Relaxed structures: Fm-3m SrF2(111) on P21/m TiS3(001)

5 cells of SrF2(111) on 4 of TiS3(001), with [1-21] along [010]; the film is strained by −2.3% and −3.8% in the plane and +2.9% along its normal. The learned potential PET-MAD placed the film on the substrate, for up to three pairs of terminations. DFT then relaxed up to 6 Å on each side of the interface, with the rest of the substrate held and the rest of the film rigid, and the same atoms of each slab alone.

The interface (60 F, 72 S, 30 Sr and 24 Ti atoms), relaxed in r2SCAN+rVV10:
186
Lattice="-6.8057 0 0 -3.4028 -9.9758 0 0 0 60.48" pbc="T T F"
S -9.364 -8.056 7.94
S -5.961 -8.056 7.94
S -5.95 -5.1 7.936
S -2.547 -5.1 7.936
S -5.961 -3.068 7.94
S -2.558 -3.068 7.94
S -5.95 -0.112 7.936
S -2.547 -0.112 7.936
Ti -7.656 -9.071 9.436
Ti -4.253 -9.071 9.436
Ti -7.656 -4.083 9.436
Ti -4.253 -4.083 9.436
S -7.656 -6.577 10.336
S -4.253 -6.577 10.336
S -4.253 -1.589 10.336
S -0.85 -1.589 10.336
S -9.357 -9.076 11.2
S -5.954 -9.076 11.2
S -5.954 -4.088 11.2
S -2.551 -4.088 11.2
Ti -5.955 -6.582 12.096
Ti -2.552 -6.582 12.096
Ti -5.955 -1.594 12.096
Ti -2.552 -1.594 12.096
S -7.656 -7.607 13.584
S -4.253 -7.607 13.584
S -7.656 -5.578 13.612
S -4.253 -5.578 13.612
S -7.656 -2.619 13.584
S -4.253 -2.619 13.584
S -4.253 -0.59 13.612
S -0.851 -0.59 13.612
S -9.358 -8.945 16.646
S -5.955 -8.945 16.646
S -5.955 -3.958 16.646
S -2.552 -3.958 16.646
S -5.955 -6.916 16.673
S -2.552 -6.916 16.673
S -5.955 -1.928 16.673
S -2.552 -1.928 16.673
Ti -7.656 -7.941 18.162
Ti -4.253 -7.941 18.162
Ti -7.656 -2.954 18.162
Ti -4.253 -2.954 18.162
S -7.656 -5.444 19.059
S -4.253 -5.444 19.059
S -4.253 -0.456 19.059
S -0.851 -0.456 19.059
S -9.358 -7.942 19.935
S -5.955 -7.942 19.935
S -5.955 -2.954 19.935
S -2.552 -2.954 19.935
Ti -5.955 -5.445 20.832
Ti -2.552 -5.445 20.832
Ti -5.955 -0.457 20.832
Ti -2.552 -0.457 20.832
S -7.656 -9.429 22.348
S -4.253 -9.429 22.348
S -7.656 -6.47 22.321
S -4.253 -6.47 22.321
S -7.656 -4.441 22.348
S -4.253 -4.441 22.348
S -4.253 -1.482 22.321
S -0.851 -1.482 22.321
S -9.358 -7.809 25.383
S -5.955 -7.809 25.383
S -5.955 -5.779 25.41
S -2.552 -5.779 25.41
S -5.955 -2.821 25.383
S -2.552 -2.821 25.383
S -5.955 -0.791 25.41
S -2.552 -0.791 25.41
Ti -7.656 -6.805 26.899
Ti -4.253 -6.805 26.899
Ti -4.253 -1.817 26.899
Ti -0.851 -1.817 26.899
S -7.656 -9.293 27.791
S -4.253 -9.302 27.791
S -7.656 -4.309 27.792
S -4.249 -4.309 27.792
S -5.954 -6.804 28.669
S -2.55 -6.806 28.668
S -5.955 -1.818 28.669
S -2.55 -1.817 28.668
Ti -9.356 -9.31 29.562
Ti -5.953 -9.286 29.562
Ti -5.951 -4.31 29.561
Ti -2.548 -4.31 29.565
S -4.234 -8.275 31.041
S -4.231 -0.348 31.039
S -7.681 -8.291 31.077
S -7.643 -5.33 31.053
S -4.254 -5.328 31.062
S -7.646 -3.294 31.056
S -4.258 -3.295 31.064
S -0.871 -0.333 31.074
F -5.884 -8.313 33.676
F -2.48 -6.308 33.663
F -5.886 -4.311 33.67
F -2.48 -2.313 33.664
F -5.884 -0.309 33.675
Sr -4.753 -6.309 34.534
Sr -8.158 -4.311 34.546
Sr -4.753 -2.312 34.533
Sr -8.158 -8.295 34.55
Sr -1.352 -0.326 34.55
F -3.631 -8.3 35.438
F -7.029 -6.303 35.435
F -3.631 -4.311 35.428
F -7.029 -2.318 35.435
F -3.631 -0.321 35.438
F -4.741 -6.305 37.044
F -8.145 -4.311 37.046
F -4.741 -2.316 37.044
F -8.144 -8.299 37.05
F -1.338 -0.322 37.05
Sr -3.616 -8.3 37.95
Sr -7.017 -6.305 37.95
Sr -3.617 -4.311 37.947
Sr -7.017 -2.316 37.95
Sr -3.617 -0.321 37.95
F -5.893 -8.301 38.832
F -2.49 -6.306 38.832
F -5.893 -4.311 38.832
F -2.49 -2.315 38.832
F -5.893 -0.32 38.832
F -3.606 -8.3 40.481
F -7.008 -6.305 40.481
F -3.606 -4.31 40.481
F -7.008 -2.315 40.481
F -3.606 -0.319 40.481
Sr -5.883 -8.3 41.371
Sr -2.481 -6.305 41.371
Sr -5.883 -4.31 41.371
Sr -2.481 -2.315 41.371
Sr -5.883 -0.32 41.371
F -8.162 -8.301 42.261
F -4.759 -6.306 42.261
F -8.162 -4.311 42.261
F -4.759 -2.315 42.261
F -1.356 -0.32 42.261
F -5.874 -8.3 43.91
F -2.471 -6.305 43.91
F -5.874 -4.31 43.91
F -2.471 -2.315 43.91
F -5.874 -0.319 43.91
Sr -8.152 -8.3 44.801
Sr -4.749 -6.305 44.801
Sr -8.152 -4.31 44.801
Sr -4.749 -2.315 44.801
Sr -1.346 -0.32 44.801
F -3.625 -8.301 45.691
F -7.028 -6.306 45.691
F -3.625 -4.311 45.691
F -7.028 -2.315 45.691
F -3.625 -0.32 45.691
F -8.143 -8.3 47.34
F -4.74 -6.305 47.34
F -8.143 -4.31 47.34
F -4.74 -2.315 47.34
F -1.337 -0.319 47.34
Sr -3.619 -8.3 48.233
Sr -7.022 -6.305 48.233
Sr -3.619 -4.31 48.233
Sr -7.022 -2.315 48.233
Sr -3.619 -0.319 48.233
F -5.892 -8.3 49.128
F -2.489 -6.305 49.128
F -5.892 -4.309 49.128
F -2.489 -2.314 49.128
F -5.892 -0.319 49.128
F -3.605 -8.303 50.745
F -7.008 -6.308 50.745
F -3.605 -4.313 50.745
F -7.008 -2.318 50.745
F -3.605 -0.323 50.745
Sr -5.882 -8.304 51.647
Sr -2.479 -6.309 51.647
Sr -5.882 -4.314 51.647
Sr -2.479 -2.319 51.647
Sr -5.882 -0.324 51.647
F -8.155 -8.301 52.536
F -4.753 -6.306 52.536
F -8.155 -4.311 52.536
F -4.753 -2.316 52.536
F -1.35 -0.32 52.536

The strained slab of Fm-3m SrF2(111) alone (60 F and 30 Sr atoms), relaxed in r2SCAN+rVV10:
90
Lattice="-6.8057 0 0 -3.4028 -9.9758 0 0 0 32" pbc="T T F"
F -5.878 -8.302 6.548
F -2.475 -6.307 6.548
F -5.878 -4.312 6.548
F -2.475 -2.317 6.548
F -5.878 -0.322 6.548
Sr -8.153 -8.302 7.438
Sr -4.75 -6.307 7.438
Sr -8.153 -4.312 7.438
Sr -4.75 -2.317 7.438
Sr -1.347 -0.321 7.438
F -3.624 -8.302 8.341
F -7.026 -6.307 8.341
F -3.624 -4.311 8.341
F -7.026 -2.316 8.341
F -3.624 -0.321 8.341
F -8.142 -8.3 9.957
F -4.739 -6.305 9.957
F -8.142 -4.31 9.957
F -4.739 -2.315 9.957
F -1.336 -0.32 9.957
Sr -3.615 -8.3 10.853
Sr -7.018 -6.304 10.853
Sr -3.615 -4.309 10.853
Sr -7.018 -2.314 10.853
Sr -3.615 -0.319 10.853
F -5.894 -8.3 11.748
F -2.491 -6.304 11.748
F -5.894 -4.309 11.748
F -2.491 -2.314 11.748
F -5.894 -0.319 11.748
F -3.606 -8.299 13.396
F -7.009 -6.304 13.396
F -3.606 -4.308 13.396
F -7.009 -2.313 13.396
F -3.606 -0.318 13.396
Sr -5.884 -8.299 14.287
Sr -2.481 -6.304 14.287
Sr -5.884 -4.309 14.287
Sr -2.481 -2.313 14.287
Sr -5.884 -0.318 14.287
F -8.162 -8.3 15.177
F -4.759 -6.304 15.177
F -8.162 -4.309 15.177
F -4.759 -2.314 15.177
F -1.357 -0.319 15.177
F -5.874 -8.299 16.826
F -2.471 -6.304 16.826
F -5.874 -4.308 16.826
F -2.471 -2.313 16.826
F -5.874 -0.318 16.826
Sr -8.152 -8.299 17.716
Sr -4.749 -6.304 17.716
Sr -8.152 -4.309 17.716
Sr -4.749 -2.313 17.716
Sr -1.347 -0.318 17.716
F -3.625 -8.3 18.607
F -7.028 -6.304 18.607
F -3.625 -4.309 18.607
F -7.028 -2.314 18.607
F -3.625 -0.319 18.607
F -8.143 -8.299 20.255
F -4.74 -6.304 20.255
F -8.143 -4.308 20.255
F -4.74 -2.313 20.255
F -1.337 -0.318 20.255
Sr -3.62 -8.299 21.149
Sr -7.022 -6.304 21.149
Sr -3.62 -4.308 21.149
Sr -7.022 -2.313 21.149
Sr -3.62 -0.318 21.149
F -5.893 -8.299 22.044
F -2.49 -6.303 22.044
F -5.892 -4.308 22.044
F -2.49 -2.313 22.044
F -5.892 -0.318 22.044
F -3.605 -8.302 23.661
F -7.008 -6.307 23.661
F -3.605 -4.312 23.661
F -7.008 -2.316 23.661
F -3.605 -0.321 23.661
Sr -5.883 -8.303 24.563
Sr -2.48 -6.308 24.563
Sr -5.883 -4.313 24.563
Sr -2.48 -2.317 24.563
Sr -5.883 -0.322 24.563
F -8.156 -8.3 25.451
F -4.753 -6.305 25.451
F -8.156 -4.309 25.451
F -4.753 -2.314 25.451
F -1.35 -0.319 25.451
